Relaxed structures: P63/mmc TaS2(0001) on Cmcm CaAg(001)

12 cells of TaS2(0001) on 5 of CaAg(001), with [01-10] along [010]; the film is strained by −0.2% and −2.0% in the plane and +0.8% along its normal. The learned potential PET-MAD placed the film on the substrate, for up to three pairs of terminations. DFT then relaxed up to 6 Å on each side of the interface, with the rest of the substrate held and the rest of the film rigid, and the same atoms of each slab alone.

The interface (25 Ag, 25 Ca, 48 S and 24 Ta atoms), relaxed in r2SCAN+rVV10:
122
Lattice="0 11.2761 0 -9.9486 5.638 0 0 0 33.6" pbc="T T F"
Ca -5.97 4.098 6.507
Ca -1.991 4.097 6.507
Ag -7.957 6.564 6.532
Ag -3.978 6.564 6.532
Ca -7.96 9.736 6.507
Ca -3.981 9.736 6.507
Ca -0.001 9.736 6.507
Ag -9.947 12.202 6.532
Ag -5.968 12.202 6.532
Ag -1.988 12.202 6.532
Ca 0.001 1.609 8.77
Ag -7.96 4.778 8.756
Ag -3.981 4.778 8.756
Ag -0.001 4.778 8.756
Ca -5.968 7.247 8.77
Ca -1.989 7.247 8.77
Ag -5.97 10.416 8.756
Ag -1.991 10.416 8.756
Ca -7.958 12.885 8.77
Ca -3.979 12.885 8.77
Ca -5.969 4.038 11.073
Ca -1.99 4.038 11.073
Ag -7.959 6.462 11.073
Ag -3.979 6.462 11.073
Ag 0 6.462 11.073
Ca -7.959 9.676 11.073
Ca -3.979 9.676 11.073
Ca 0 9.676 11.073
Ag -5.969 12.1 11.073
Ag -1.99 12.1 11.073
Ca -8.005 12.898 13.31
Ca -3.934 12.897 13.319
Ag -0.045 4.825 13.438
Ca -9.892 7.288 13.364
Ca -5.965 7.296 13.425
Ca -2.042 7.288 13.369
Ag -5.962 10.461 13.399
Ag -1.928 10.467 13.442
Ag -7.919 4.865 13.461
Ag -3.999 4.863 13.461
Ag -5.988 12.296 15.491
Ag -0.183 6.556 15.619
Ag -1.795 12.196 15.624
Ag -7.941 6.619 15.713
Ag -4.005 6.621 15.716
Ca -5.96 3.977 15.802
Ca -2.168 3.96 15.818
Ca -9.753 15.23 15.82
Ca -7.964 9.921 15.883
Ca -3.981 9.936 15.891
S -4.283 2.716 17.754
S -5.963 11.087 17.81
S -7.646 13.993 17.753
S -0.961 2.664 17.873
S -9.285 5.54 17.928
S -2.645 5.542 17.925
S -5.964 5.565 17.927
S -7.619 8.262 17.93
S -4.309 8.263 17.93
S -1.02 8.303 17.875
S -9.308 11.135 17.895
S -2.621 11.133 17.9
Ta -5.964 3.606 19.409
Ta -7.609 12.093 19.403
Ta -4.317 12.094 19.405
Ta -0.997 0.807 19.507
Ta -2.644 3.608 19.45
Ta -7.626 6.42 19.545
Ta -4.301 6.42 19.544
Ta -0.981 6.443 19.504
Ta -9.274 9.243 19.494
Ta -5.964 9.235 19.493
Ta -2.654 9.242 19.498
Ta -9.285 14.882 19.453
S -4.317 2.679 20.96
S -0.998 2.696 21.028
S -5.966 5.447 21.041
S -9.303 5.473 21.04
S -2.629 5.472 21.041
S -0.983 8.329 21.029
S -9.241 11.153 21.001
S -5.967 11.162 20.96
S -2.692 11.154 21.001
S -7.611 13.953 20.96
S -7.621 8.328 21.055
S -4.313 8.326 21.057
S -2.652 1.764 23.973
S -7.627 4.583 23.973
S -4.311 4.583 23.973
S -0.994 4.583 23.973
S -9.285 7.402 23.973
S -5.969 7.402 23.973
S -2.652 7.402 23.973
S -7.627 10.221 23.973
S -4.311 10.221 23.973
S -0.994 10.221 23.973
S -9.285 13.04 23.973
S -5.969 13.04 23.973
Ta -0.992 0.834 25.531
Ta -5.967 3.653 25.531
Ta -2.65 3.653 25.531
Ta -7.625 6.472 25.531
Ta -4.309 6.472 25.531
Ta -0.992 6.472 25.531
Ta -9.283 9.291 25.531
Ta -5.967 9.291 25.531
Ta -2.65 9.291 25.531
Ta -7.625 12.11 25.531
Ta -4.309 12.11 25.531
Ta -9.283 14.929 25.531
S -2.648 1.768 27.102
S -7.623 4.587 27.102
S -4.306 4.587 27.102
S -0.99 4.587 27.102
S -9.281 7.406 27.102
S -5.965 7.406 27.102
S -2.648 7.406 27.102
S -7.623 10.225 27.102
S -4.306 10.225 27.102
S -0.99 10.225 27.102
S -9.281 13.044 27.102
S -5.965 13.044 27.102

The strained slab of P63/mmc TaS2(0001) alone (48 S and 24 Ta atoms), relaxed in r2SCAN+rVV10:
72
Lattice="0 11.2761 0 -9.9486 5.638 0 0 0 22.4" pbc="T T F"
S -4.314 2.699 6.585
S -0.998 2.699 6.585
S -9.289 5.518 6.585
S -5.973 5.518 6.586
S -2.656 5.518 6.585
S -7.631 8.337 6.585
S -4.315 8.337 6.585
S -0.999 8.337 6.585
S -9.289 11.156 6.586
S -5.973 11.155 6.585
S -2.656 11.156 6.586
S -7.631 13.976 6.585
Ta -0.995 0.814 8.156
Ta -5.971 3.632 8.156
Ta -2.654 3.634 8.156
Ta -7.629 6.453 8.157
Ta -4.313 6.452 8.156
Ta -0.996 6.452 8.156
Ta -9.287 9.27 8.156
Ta -5.97 9.271 8.156
Ta -2.655 9.271 8.156
Ta -7.628 12.091 8.156
Ta -4.314 12.09 8.156
Ta -9.287 14.909 8.156
S -4.311 2.703 9.714
S -0.994 2.704 9.714
S -9.285 5.522 9.714
S -5.969 5.522 9.714
S -2.652 5.523 9.714
S -7.627 8.342 9.714
S -4.311 8.341 9.714
S -0.995 8.341 9.714
S -9.285 11.16 9.714
S -5.969 11.16 9.714
S -2.653 11.161 9.714
S -7.627 13.98 9.714
S -2.651 1.752 12.686
S -7.626 4.571 12.686
S -4.309 4.571 12.686
S -0.993 4.571 12.686
S -9.284 7.39 12.686
S -5.968 7.39 12.686
S -2.651 7.39 12.686
S -7.626 10.209 12.686
S -4.309 10.209 12.686
S -0.993 10.209 12.686
S -9.284 13.028 12.686
S -5.968 13.028 12.686
Ta -0.991 0.822 14.244
Ta -5.966 3.641 14.244
Ta -2.649 3.641 14.244
Ta -7.624 6.46 14.244
Ta -4.308 6.46 14.244
Ta -0.991 6.46 14.244
Ta -9.282 9.279 14.244
Ta -5.966 9.279 14.244
Ta -2.649 9.279 14.244
Ta -7.624 12.098 14.244
Ta -4.308 12.098 14.244
Ta -9.282 14.917 14.244
S -2.647 1.756 15.815
S -7.622 4.575 15.815
S -4.306 4.575 15.815
S -0.989 4.575 15.815
S -9.28 7.394 15.815
S -5.964 7.394 15.815
S -2.647 7.394 15.815
S -7.622 10.213 15.815
S -4.306 10.213 15.815
S -0.989 10.213 15.815
S -9.28 13.033 15.815
S -5.964 13.033 15.815
